Relaxed surfaces of InTiV2 (Fm-3m)

Miller indices refer to the conventional cell with roughly a = 6.4 Å. A slab's termination, or an adsorbate's site, needn't be the most stable one. Unless it was free, the lattice is the bulk crystal's, which may come from another functional.

A (110) slab (5 In, 5 Ti and 10 V atoms, net moment 2.3 μB), relaxed in r2SCAN with the first 4 atoms held:
20
Lattice="4.5793 0 0 0 6.4761 0 0 0 23.8585" pbc="T T F"
In 0 0 11.929
V 2.29 1.619 11.929
Ti 0 3.238 11.929
V 2.29 4.857 11.929
In 0 6.426 7.253
V 2.29 1.695 7.384
V 2.29 4.844 7.356
Ti 0 3.289 7.532
V 0 1.579 9.556
V 0 4.865 9.628
In 2.29 3.241 9.69
Ti 2.29 6.452 9.662
In 2.29 3.241 14.169
V 0 4.865 14.23
Ti 2.29 6.452 14.196
V 0 1.579 14.302
Ti 0 3.289 16.327
V 2.29 1.695 16.474
V 2.29 4.844 16.503
In 0 6.426 16.606

A (100) slab (8 In, 8 Ti and 16 V atoms, net moment 0.9 μB), relaxed in r2SCAN with the first 12 atoms held:
32
Lattice="4.5793 0 0 0 9.1585 0 0 0 27.6521" pbc="T T F"
Ti 0 0 12.207
In 2.29 2.29 12.207
Ti 0 4.579 12.207
In 2.29 6.869 12.207
V 2.29 0 13.826
V 0 2.29 13.826
V 2.29 4.579 13.826
V 0 6.869 13.826
In 0 0 15.445
Ti 2.29 2.29 15.445
In 0 4.579 15.445
Ti 2.29 6.869 15.445
V 0 7.07 7.627
V 2.29 8.485 7.99
In 0 0.714 8.395
In 0 4.506 8.95
Ti 2.29 6.308 9.008
Ti 2.29 2.462 9.13
V 0 7.41 10.082
V 2.29 0.029 10.402
V 0 2.257 10.632
V 2.29 4.502 10.694
V 0 6.935 16.957
V 2.29 9.098 16.96
V 0 2.303 17.174
V 2.29 4.335 17.431
Ti 0 9.05 18.465
Ti 0 5.201 18.69
In 2.29 7.009 18.738
In 2.29 1.731 18.981
V 0 2.985 19.612
V 2.29 4.413 20.01

A (311) slab (12 In, 12 Ti and 24 V atoms), relaxed in r2SCAN with the first 18 atoms held:
48
Lattice="7.9315 0 0 2.6438 8.7686 0 0 0 26.4156" pbc="T T F"
In 1.322 1.993 11.255
In 2.644 6.377 11.255
V 6.61 2.79 11.743
V 7.932 7.174 11.743
Ti 3.966 3.587 12.232
Ti 5.288 7.971 12.232
V 0 0 12.72
V 1.322 4.384 12.72
In 5.288 0.797 13.208
In 6.61 5.181 13.208
V 2.644 1.594 13.696
V 3.966 5.979 13.696
Ti 7.932 2.391 14.184
Ti 9.253 6.776 14.184
V 5.288 3.189 14.672
V 6.61 7.573 14.672
In 2.644 3.986 15.16
In 3.966 8.37 15.16
In 2.931 8.721 7.358
V 8.689 4.6 7.844
V 5.604 0.716 7.983
Ti 2.72 1.578 8.453
Ti 3.994 5.966 8.483
V 8.036 2.344 8.804
V 9.42 6.797 8.807
In 6.69 7.424 9.148
In 5.314 3.274 9.176
V 2.512 4.019 9.64
V 4.086 8.337 9.814
Ti 6.644 0.396 10.314
Ti 7.862 4.8 10.371
V 3.997 1.151 10.659
V 5.246 5.609 10.771
V 6.652 0.37 15.644
V 7.9 4.828 15.757
Ti 4.035 1.179 16.045
Ti 5.252 5.582 16.102
V 2.524 6.41 16.601
V 1.455 1.959 16.776
In 6.584 2.705 17.239
In 7.851 7.323 17.268
V 3.862 3.633 17.612
V 5.121 7.951 17.609
Ti 7.904 0.013 17.933
Ti 9.177 4.401 17.962
V 6.294 5.263 18.432
V 3.208 1.378 18.573
In 3.679 6.026 19.057

A (210) slab (16 In, 16 Ti and 32 V atoms, net moment 2 μB), relaxed in r2SCAN with the first 20 atoms held:
64
Lattice="7.9315 0 0 -2.6438 11.8236 0 0 0 26.2847" pbc="T T F"
Ti 2.644 2.365 11.694
In 3.966 5.321 11.694
Ti 5.288 8.277 11.694
In -1.322 11.232 11.694
V 0 1.774 12.418
V 1.322 4.729 12.418
V 2.644 7.685 12.418
V 3.966 10.641 12.418
In 5.288 1.182 13.142
Ti 6.61 4.138 13.142
In 0 7.094 13.142
Ti 1.322 10.05 13.142
V 2.644 0.591 13.866
V 3.966 3.547 13.866
V 5.288 6.503 13.866
V -1.322 9.459 13.866
Ti 0 0 14.59
In 1.322 2.956 14.59
Ti 2.644 5.912 14.59
In 3.966 8.868 14.59
In -2.379 11.692 7.485
Ti 1.321 2.804 7.645
In 6.101 7.245 7.727
V 2.804 11.273 8.14
V 6.71 2.129 8.186
V 0.224 5.364 8.164
V 0.744 8.111 8.519
In 3.941 1.84 8.603
Ti 5.269 4.595 8.838
Ti 0.076 10.807 8.965
V 3.885 6.984 9.381
V 5.619 9.535 9.391
V 2.61 4.195 9.474
V 1.345 1.274 9.623
In 2.7 9.434 10.223
Ti 6.646 0.542 10.294
In -0.062 3.624 10.303
Ti 1.376 6.461 10.447
V -1.336 6.275 10.501
V 4.007 0.037 10.922
V 5.261 2.901 10.947
V -0.052 8.837 10.85
V 0.024 5.368 15.317
V 1.294 8.273 15.379
V 2.675 11.256 15.432
Ti 3.873 1.824 15.848
V 6.574 1.943 15.848
In 5.35 4.647 15.94
Ti -1.364 7.703 15.99
In -0.073 10.677 16.032
V 2.678 4.142 16.807
V 3.971 6.986 16.796
V 1.378 1.311 16.892
V 4.979 10.667 16.877
Ti -0.015 3.686 17.385
Ti 2.573 9.319 17.386
In 1.292 6.435 17.62
V 4.489 0.189 17.772
V 5.125 2.927 18.083
V 6.419 6.164 18.056
V -0.021 8.836 18.144
In 7.082 1.045 18.619
In 5.224 8.604 18.751
Ti -1.052 11.261 18.772
